Relaxed structures: Fm-3m Al(110) on P-1 Mg2V2O7(001)

7 cells of Al(110) on 3 of Mg2V2O7(001), with [1-11] along [110]; the film is strained by +2.5% and −2.3% in the plane and +0.4% along its normal. The learned potential PET-MAD placed the film on the substrate, for up to three pairs of terminations. DFT then relaxed up to 6 Å on each side of the interface, with the rest of the substrate held and the rest of the film rigid, and the same atoms of each slab alone.

The interface (Al63Mg24O84V24), relaxed in r2SCAN+rVV10:
195
Lattice="4.1387 5.3092 0 -10.6303 5.3092 0 0 0 46.08" pbc="T T F"
O -2.288 3.109 6.84
O -7.995 8.419 6.84
O -3.072 8.419 6.84
O -9.658 6.157 7.107
O -4.735 6.157 7.107
O 0.188 6.157 7.107
Mg -5.816 4.484 7.418
Mg -0.893 4.484 7.418
Mg -6.6 9.793 7.418
V -3.372 2.268 7.796
V 1.551 2.268 7.796
V -4.157 7.577 7.796
O -4.642 3.264 8.379
O 0.281 3.264 8.379
O -5.426 8.573 8.379
O -6.968 5.15 8.788
O -2.045 5.15 8.788
O 2.878 5.15 8.788
O -2.684 2.033 9.462
O -8.392 7.342 9.462
O -3.469 7.342 9.462
V -7.427 5.978 10.113
V -2.504 5.978 10.113
V 2.418 5.978 10.113
Mg -4.185 3.04 10.604
Mg 0.738 3.04 10.604
Mg -4.969 8.349 10.604
O -0.331 1.285 10.891
O -6.038 6.594 10.891
O -1.115 6.594 10.891
O -8.37 4.901 11.045
O -3.447 4.901 11.045
O 1.476 4.901 11.045
O -5.662 3.85 11.877
O -0.739 3.85 11.877
O -6.446 9.159 11.877
O -3.012 2.145 12.129
O -8.719 7.454 12.129
O -3.796 7.454 12.129
Mg -9.787 5.694 12.339
Mg -4.864 5.694 12.339
Mg 0.059 5.694 12.339
V -1.657 2.856 12.901
V -7.364 8.165 12.901
V -2.441 8.165 12.901
O -0.606 1.557 13.596
O -6.313 6.866 13.596
O -1.39 6.866 13.596
O -7.079 3.76 14.176
O -2.156 3.76 14.176
O 2.767 3.76 14.176
O -9.462 5.254 14.347
O -4.539 5.254 14.347
O 0.384 5.254 14.347
V 0.088 1.019 15.15
V -5.62 6.328 15.15
V -0.697 6.328 15.15
Mg -8.284 4.243 15.66
Mg -3.36 4.243 15.66
Mg 1.562 4.243 15.66
O -4.049 2.345 15.828
O 0.874 2.345 15.828
O -4.833 7.654 15.828
O -7.051 5.884 16.079
O -2.129 5.884 16.079
O 2.794 5.884 16.079
O -9.609 5.246 16.92
O -4.686 5.246 16.92
O 0.237 5.246 16.92
O -6.904 3.476 17.171
O -1.981 3.476 17.171
O -7.688 8.785 17.171
Mg -2.669 1.578 17.339
Mg -8.377 6.887 17.339
Mg -3.454 6.887 17.339
V -6.118 4.802 17.849
V -1.195 4.802 17.849
V 3.728 4.802 17.849
O -7.199 5.876 18.651
O -2.276 5.876 18.651
O 2.647 5.876 18.651
O -3.874 2.061 18.823
O 1.049 2.061 18.823
O -4.658 7.37 18.823
O -5.424 4.264 19.403
O -0.501 4.264 19.403
O -6.208 9.573 19.403
V -4.373 2.966 20.097
V 0.55 2.966 20.097
V -5.157 8.275 20.097
Mg -6.873 5.437 20.66
Mg -1.95 5.437 20.66
Mg 2.973 5.437 20.66
O -3.02 3.659 20.867
O 1.898 3.657 20.916
O -3.834 9.009 20.919
O -0.364 1.95 21.123
O -6.131 7.246 21.06
O -1.06 7.169 21.129
O -3.441 6.362 21.801
O -5.608 4.499 22.011
O 1.433 6.364 21.978
O -0.904 4.638 22.138
O -6.372 9.777 22.206
Mg -1.772 2.823 22.28
O -8.214 6.187 22.299
Mg -7.51 8.093 22.271
Mg -2.463 8.067 22.393
V -4.506 5.518 22.824
V -0.001 5.945 22.816
V -9.072 4.932 23.066
O -1.023 7.104 23.69
O -3.703 8.993 23.715
O -3.41 4.524 23.82
O -5.346 6.551 23.817
O 0.67 4.99 24.147
O -1.608 2.55 24.347
O -7.819 8.375 24.256
O -9.711 5.431 24.687
V -2.5 3.83 25.116
V 1.605 3.93 25.141
Mg -6.505 7.224 25.161
Mg -0.481 1.266 25.43
V -8.258 4.275 25.406
Mg -1.22 7.205 25.61
O 0.613 2.885 25.973
O -1.603 5.066 26.097
O -7.476 5.811 26.128
O -3.709 3.162 26.238
O 2.296 5.212 26.237
O -5.301 8.392 26.2
O -2.611 8.465 26.21
Al -1.091 4.716 27.845
Al -7.726 6.455 27.81
Al -5.2 7.791 27.905
Al -3.824 3.76 27.98
Al 1.754 5.383 27.953
Al -2.462 8.508 27.964
Al 0.289 0.757 28.347
Al -3.113 6.142 29.25
Al -1.79 2.393 29.273
Al 0.887 3.161 29.341
Al -5.721 5.366 29.342
Al -0.387 6.857 29.303
Al -7.089 9.054 29.416
Al -8.449 4.502 29.525
Al -1.096 4.625 30.829
Al -3.783 3.842 30.854
Al 1.605 5.402 30.861
Al -7.777 6.842 30.866
Al -5.066 7.571 30.897
Al -2.326 8.346 30.883
Al 0.164 0.805 30.976
Al -1.814 2.346 32.288
Al 0.894 3.097 32.299
Al -8.47 4.569 32.339
Al -5.782 5.33 32.326
Al -3.068 6.097 32.311
Al -0.364 6.872 32.306
Al -7.039 9.127 32.317
Al 0.175 0.795 33.765
Al -3.79 3.829 33.765
Al -1.089 4.587 33.765
Al 1.612 5.345 33.765
Al -7.755 6.862 33.765
Al -5.054 7.621 33.765
Al -2.352 8.379 33.765
Al -1.808 2.31 35.205
Al 0.893 3.068 35.205
Al -8.474 4.585 35.205
Al -5.773 5.344 35.205
Al -3.072 6.102 35.205
Al -0.371 6.861 35.205
Al -7.036 9.136 35.205
Al 0.174 0.794 36.576
Al -3.791 3.828 36.576
Al -1.09 4.586 36.576
Al 1.611 5.344 36.576
Al -7.756 6.861 36.576
Al -5.054 7.62 36.576
Al -2.353 8.378 36.576
Al -1.814 2.309 38.052
Al 0.888 3.068 38.052
Al -8.479 4.585 38.052
Al -5.778 5.343 38.052
Al -3.077 6.102 38.052
Al -0.376 6.86 38.052
Al -7.042 9.136 38.052
Al 0.17 0.795 39.371
Al -3.795 3.829 39.371
Al -1.093 4.587 39.371
Al 1.608 5.345 39.371
Al -7.759 6.862 39.371
Al -5.058 7.621 39.371
Al -2.357 8.379 39.371

The strained slab of Fm-3m Al(110) alone (Al63), relaxed in r2SCAN+rVV10:
63
Lattice="4.1387 5.3092 0 -10.6303 5.3092 0 0 0 25.6" pbc="T T F"
Al 0.176 0.814 7.09
Al -3.788 3.848 7.09
Al -1.087 4.607 7.09
Al 1.614 5.365 7.09
Al -7.753 6.882 7.09
Al -5.052 7.641 7.09
Al -2.351 8.399 7.09
Al -1.806 2.331 8.442
Al 0.895 3.09 8.442
Al -8.472 4.607 8.442
Al -5.771 5.365 8.442
Al -3.069 6.124 8.442
Al -0.368 6.882 8.442
Al -7.034 9.157 8.442
Al 0.177 0.814 9.915
Al -3.788 3.848 9.915
Al -1.086 4.607 9.915
Al 1.615 5.365 9.915
Al -7.752 6.882 9.915
Al -5.051 7.641 9.915
Al -2.35 8.399 9.915
Al -1.805 2.331 11.331
Al 0.896 3.09 11.331
Al -8.47 4.607 11.331
Al -5.769 5.365 11.331
Al -3.068 6.124 11.331
Al -0.367 6.882 11.331
Al -7.033 9.158 11.331
Al 0.178 0.814 12.791
Al -3.786 3.848 12.791
Al -1.085 4.607 12.791
Al 1.616 5.365 12.791
Al -7.751 6.882 12.791
Al -5.05 7.641 12.791
Al -2.349 8.399 12.791
Al -1.804 2.33 14.231
Al 0.897 3.088 14.231
Al -8.47 4.605 14.231
Al -5.769 5.364 14.231
Al -3.068 6.122 14.231
Al -0.367 6.88 14.231
Al -7.032 9.156 14.231
Al 0.178 0.813 15.602
Al -3.787 3.847 15.602
Al -1.086 4.606 15.602
Al 1.615 5.364 15.602
Al -7.752 6.881 15.602
Al -5.051 7.639 15.602
Al -2.349 8.398 15.602
Al -1.81 2.329 17.078
Al 0.891 3.087 17.078
Al -8.475 4.604 17.078
Al -5.774 5.363 17.078
Al -3.073 6.121 17.078
Al -0.372 6.88 17.078
Al -7.038 9.155 17.078
Al 0.174 0.815 18.397
Al -3.791 3.848 18.397
Al -1.09 4.607 18.397
Al 1.612 5.365 18.397
Al -7.755 6.882 18.397
Al -5.054 7.641 18.397
Al -2.353 8.399 18.397
